Relaxed structures from a DFT study of HNMe2 adsorbed on Ge(100)-(2×1), with one OH and one H on each dimer, and every OH on the same side of the row

They can include metastable forms and reference structures, such as a clean host or a free molecule. Learned potentials proposed many of the starting structures, and made any amorphous part.

A slab (C2Ge56H31NO4), relaxed in r2SCAN+rVV10 with the first 32 atoms held:
94
Lattice="11.3135 0 0 0 11.3135 0 0 0 32" pbc="T T F"
H 3.679 0.85 5.012
H 9.329 0.845 5
H 4.81 1.982 5.005
H 10.466 1.981 5.005
H 0.845 3.673 5
H 6.507 3.678 5.011
H 1.98 4.81 5.005
H 7.639 4.811 5.005
H 3.673 6.502 5
H 9.335 6.507 5.012
H 4.809 7.638 5.005
H 10.467 7.639 5.005
H 0.85 9.335 5.012
H 6.502 9.33 5
H 1.982 10.467 5.005
H 7.637 10.466 5.005
Ge 2.828 0 5.94
Ge 8.485 0 5.94
Ge 0 2.828 5.94
Ge 5.657 2.828 5.94
Ge 2.828 5.657 5.94
Ge 8.485 5.657 5.94
Ge 0 8.485 5.94
Ge 5.657 8.485 5.94
Ge 1.414 1.414 7.354
Ge 7.071 1.414 7.354
Ge 4.243 4.243 7.354
Ge 9.899 4.243 7.354
Ge 1.414 7.071 7.354
Ge 7.071 7.071 7.354
Ge 4.243 9.899 7.354
Ge 9.899 9.899 7.354
Ge 11.29 0.019 8.761
Ge 8.496 2.803 8.76
Ge 2.809 2.852 8.76
Ge 0.027 5.644 8.759
Ge 5.634 5.676 8.762
Ge 2.842 8.457 8.76
Ge 8.466 8.508 8.761
Ge 5.683 11.301 8.759
Ge 4.26 1.433 10.091
Ge 7.059 4.233 10.096
Ge 9.913 7.084 10.092
Ge 1.402 9.886 10.09
Ge 9.889 1.407 10.248
Ge 1.421 4.252 10.249
Ge 7.076 9.906 10.248
Ge 4.233 7.061 10.251
Ge 8.518 5.628 11.422
Ge 2.864 11.283 11.412
Ge 5.641 2.85 11.507
Ge 11.299 8.502 11.501
Ge 8.48 0.002 11.727
Ge 11.306 2.835 11.676
Ge 2.829 5.653 11.736
Ge 5.658 8.481 11.68
Ge 1.504 1.33 12.897
Ge 7.16 6.978 12.915
Ge 6.997 1.497 13.027
Ge 9.834 4.305 13.009
Ge 1.333 7.144 13.028
Ge 4.186 9.963 12.998
Ge 4.31 4.196 13.105
Ge 9.947 9.84 13.085
Ge 3.331 2.239 14.232
Ge 0.59 10.821 14.218
Ge 5.144 0.502 14.271
Ge 7.976 3.351 14.282
Ge 6.249 5.182 14.283
Ge 10.786 6.166 14.279
Ge 8.973 7.91 14.257
Ge 2.324 9.007 14.263
H 5.483 0.131 15.723
H 8.369 2.982 15.722
H 11.143 5.788 15.726
H 2.685 8.691 15.723
O 0.404 0.271 15.855
O 2.732 2.566 15.91
O 6.044 5.891 15.895
O 8.41 8.287 15.918
H 2.692 5.756 15.95
H 2.01 1.953 16.117
H 7.696 7.676 16.154
H 5.307 5.417 16.424
H 11.284 11.003 16.489
H 3.707 3.921 16.972
C 2.965 5.799 17.006
H 3.323 6.807 17.225
N 4.032 4.839 17.27
H 2.065 5.61 17.605
C 4.409 4.798 18.679
H 5.166 4.029 18.832
H 4.838 5.76 18.968
H 3.556 4.592 19.339

A slab (C2Ge56H31NO4), relaxed in r2SCAN+rVV10 with the first 32 atoms held:
94
Lattice="11.3135 0 0 0 11.3135 0 0 0 32" pbc="T T F"
H 3.679 0.85 5.012
H 9.329 0.845 5
H 4.81 1.982 5.005
H 10.466 1.981 5.005
H 0.845 3.673 5
H 6.507 3.678 5.011
H 1.98 4.81 5.005
H 7.639 4.811 5.005
H 3.673 6.502 5
H 9.335 6.507 5.012
H 4.809 7.638 5.005
H 10.467 7.639 5.005
H 0.85 9.335 5.012
H 6.502 9.33 5
H 1.982 10.467 5.005
H 7.637 10.466 5.005
Ge 2.828 0 5.94
Ge 8.485 0 5.94
Ge 0 2.828 5.94
Ge 5.657 2.828 5.94
Ge 2.828 5.657 5.94
Ge 8.485 5.657 5.94
Ge 0 8.485 5.94
Ge 5.657 8.485 5.94
Ge 1.414 1.414 7.354
Ge 7.071 1.414 7.354
Ge 4.243 4.243 7.354
Ge 9.899 4.243 7.354
Ge 1.414 7.071 7.354
Ge 7.071 7.071 7.354
Ge 4.243 9.899 7.354
Ge 9.899 9.899 7.354
Ge 11.294 0.023 8.761
Ge 2.805 2.848 8.76
Ge 8.511 2.816 8.759
Ge 0.011 5.632 8.76
Ge 5.637 5.681 8.761
Ge 2.855 8.473 8.759
Ge 8.462 8.504 8.762
Ge 5.67 11.285 8.76
Ge 4.23 1.401 10.09
Ge 7.087 4.261 10.092
Ge 9.887 7.061 10.095
Ge 1.427 9.912 10.092
Ge 9.903 1.421 10.248
Ge 1.403 4.236 10.248
Ge 4.249 7.08 10.25
Ge 7.061 9.89 10.252
Ge 5.691 2.799 11.412
Ge 0.032 8.457 11.422
Ge 2.813 0.016 11.501
Ge 8.469 5.679 11.506
Ge 11.307 2.83 11.727
Ge 2.821 5.663 11.677
Ge 5.657 8.482 11.736
Ge 8.486 11.309 11.68
Ge 4.331 4.159 12.898
Ge 9.987 9.806 12.915
Ge 7.013 1.478 12.998
Ge 9.825 4.325 13.027
Ge 1.348 7.133 13.009
Ge 4.161 9.972 13.029
Ge 1.46 1.354 13.084
Ge 7.138 7.024 13.104
Ge 3.416 2.336 14.218
Ge 6.159 5.068 14.232
Ge 5.151 0.524 14.262
Ge 7.971 3.33 14.271
Ge 10.803 6.18 14.282
Ge 9.075 8.011 14.284
Ge 2.3 8.995 14.279
Ge 0.487 10.739 14.256
H 5.511 0.211 15.723
H 8.312 2.959 15.723
H 11.197 5.81 15.722
H 2.655 8.617 15.726
O 3.226 3.096 15.855
O 5.561 5.397 15.911
H 5.509 8.546 15.899
O 8.868 8.72 15.896
O 11.237 11.115 15.918
H 4.838 4.786 16.119
H 10.521 10.505 16.153
H 8.126 8.252 16.422
H 2.787 2.516 16.485
H 6.534 6.754 16.983
C 5.766 8.62 16.958
H 6.106 9.639 17.156
N 6.842 7.683 17.263
H 4.859 8.433 17.547
C 7.192 7.684 18.68
H 7.959 6.933 18.867
H 7.598 8.66 18.951
H 6.33 7.479 19.328

A slab (C2Ge56H31NO4), relaxed in r2SCAN+rVV10 with the first 32 atoms held:
94
Lattice="11.3135 0 0 0 11.3135 0 0 0 32" pbc="T T F"
H 3.679 0.85 5.012
H 9.329 0.845 5
H 4.81 1.982 5.005
H 10.466 1.981 5.005
H 0.845 3.673 5
H 6.507 3.678 5.011
H 1.98 4.81 5.005
H 7.639 4.811 5.005
H 3.673 6.502 5
H 9.335 6.507 5.012
H 4.809 7.638 5.005
H 10.467 7.639 5.005
H 0.85 9.335 5.012
H 6.502 9.33 5
H 1.982 10.467 5.005
H 7.637 10.466 5.005
Ge 2.828 0 5.94
Ge 8.485 0 5.94
Ge 0 2.828 5.94
Ge 5.657 2.828 5.94
Ge 2.828 5.657 5.94
Ge 8.485 5.657 5.94
Ge 0 8.485 5.94
Ge 5.657 8.485 5.94
Ge 1.414 1.414 7.354
Ge 7.071 1.414 7.354
Ge 4.243 4.243 7.354
Ge 9.899 4.243 7.354
Ge 1.414 7.071 7.354
Ge 7.071 7.071 7.354
Ge 4.243 9.899 7.354
Ge 9.899 9.899 7.354
Ge 11.29 0.02 8.761
Ge 8.497 2.803 8.76
Ge 2.809 2.851 8.76
Ge 0.027 5.644 8.759
Ge 5.634 5.676 8.762
Ge 2.842 8.458 8.759
Ge 8.466 8.508 8.761
Ge 5.683 11.301 8.759
Ge 4.259 1.431 10.092
Ge 7.059 4.232 10.095
Ge 9.913 7.084 10.091
Ge 1.402 9.887 10.091
Ge 9.888 1.406 10.249
Ge 1.42 4.25 10.249
Ge 7.076 9.908 10.249
Ge 4.233 7.063 10.25
Ge 8.519 5.629 11.421
Ge 2.863 11.283 11.416
Ge 5.641 2.849 11.504
Ge 11.298 8.502 11.5
Ge 8.48 0.002 11.731
Ge 11.306 2.833 11.678
Ge 2.827 5.653 11.731
Ge 5.657 8.484 11.679
Ge 1.502 1.328 12.902
Ge 7.163 6.983 12.911
Ge 6.995 1.498 13.031
Ge 9.833 4.306 13.009
Ge 1.333 7.143 13.024
Ge 4.183 9.962 13.002
Ge 4.311 4.198 13.095
Ge 9.949 9.839 13.088
Ge 3.327 2.252 14.231
Ge 0.594 10.815 14.226
Ge 5.137 0.506 14.274
Ge 7.972 3.358 14.281
Ge 6.244 5.192 14.274
Ge 10.79 6.165 14.278
Ge 8.976 7.908 14.258
Ge 2.327 8.996 14.269
H 5.479 0.131 15.726
H 8.368 2.99 15.722
H 11.153 5.787 15.724
H 2.693 8.657 15.724
O 0.398 0.263 15.861
O 2.726 2.608 15.903
O 6.02 5.915 15.879
O 8.406 8.281 15.918
H 2.007 1.996 16.121
H 7.681 7.678 16.144
H 5.443 5.309 16.467
H 11.28 10.992 16.493
H 5.74 2.628 16.996
H 3.785 3.888 16.997
N 4.589 4.316 17.454
C 5.501 3.251 17.86
H 6.43 3.688 18.233
H 3.427 5.874 18.225
H 5.079 2.607 18.643
C 4.142 5.131 18.578
H 4.996 5.66 19.006
H 3.672 4.537 19.372

A slab (C2Ge56H31NO4), relaxed in r2SCAN+rVV10 with the first 32 atoms held:
94
Lattice="11.3135 0 0 0 11.3135 0 0 0 32" pbc="T T F"
H 3.679 0.85 5.012
H 9.329 0.845 5
H 4.81 1.982 5.005
H 10.466 1.981 5.005
H 0.845 3.673 5
H 6.507 3.678 5.011
H 1.98 4.81 5.005
H 7.639 4.811 5.005
H 3.673 6.502 5
H 9.335 6.507 5.012
H 4.809 7.638 5.005
H 10.467 7.639 5.005
H 0.85 9.335 5.012
H 6.502 9.33 5
H 1.982 10.467 5.005
H 7.637 10.466 5.005
Ge 2.828 0 5.94
Ge 8.485 0 5.94
Ge 0 2.828 5.94
Ge 5.657 2.828 5.94
Ge 2.828 5.657 5.94
Ge 8.485 5.657 5.94
Ge 0 8.485 5.94
Ge 5.657 8.485 5.94
Ge 1.414 1.414 7.354
Ge 7.071 1.414 7.354
Ge 4.243 4.243 7.354
Ge 9.899 4.243 7.354
Ge 1.414 7.071 7.354
Ge 7.071 7.071 7.354
Ge 4.243 9.899 7.354
Ge 9.899 9.899 7.354
Ge 11.293 0.023 8.759
Ge 2.806 2.848 8.76
Ge 8.51 2.818 8.76
Ge 0.011 5.63 8.76
Ge 5.639 5.68 8.761
Ge 2.859 8.472 8.758
Ge 8.463 8.504 8.762
Ge 5.67 11.285 8.761
Ge 4.231 1.403 10.092
Ge 7.088 4.264 10.096
Ge 9.887 7.059 10.096
Ge 1.428 9.911 10.086
Ge 9.901 1.421 10.246
Ge 1.404 4.235 10.247
Ge 4.256 7.082 10.25
Ge 7.063 9.892 10.252
Ge 5.693 2.8 11.417
Ge 0.036 8.456 11.416
Ge 2.809 0.016 11.496
Ge 8.467 5.684 11.515
Ge 11.303 2.829 11.723
Ge 2.827 5.662 11.67
Ge 5.667 8.481 11.74
Ge 8.488 11.308 11.682
Ge 4.338 4.167 12.899
Ge 9.986 9.794 12.912
Ge 7.019 1.484 13.004
Ge 9.822 4.321 13.028
Ge 1.359 7.132 12.999
Ge 4.161 9.971 13.02
Ge 1.451 1.349 13.081
Ge 7.142 7.026 13.127
Ge 5.133 0.54 14.243
Ge 3.397 2.349 14.206
Ge 7.966 3.341 14.285
Ge 6.149 5.081 14.258
Ge 10.829 6.164 14.275
Ge 9.109 7.98 14.296
Ge 2.307 8.991 14.275
Ge 0.486 10.726 14.254
H 5.461 0.239 15.718
H 8.32 2.955 15.73
H 11.217 5.805 15.716
H 2.676 8.613 15.72
O 3.198 3.086 15.849
O 5.537 5.427 15.915
O 11.227 11.078 15.918
O 9.033 8.591 15.96
H 4.82 4.81 16.123
H 10.569 10.406 16.159
H 8.089 8.809 16.28
H 5.994 9.552 16.342
H 2.719 2.515 16.459
N 6.708 9.268 17.004
H 7.508 11.206 17.116
H 5.847 7.364 17.21
C 6.195 8.182 17.84
C 7.133 10.429 17.784
H 7.948 10.127 18.443
H 6.326 10.847 18.4
H 7.007 7.808 18.465
H 5.378 8.51 18.496
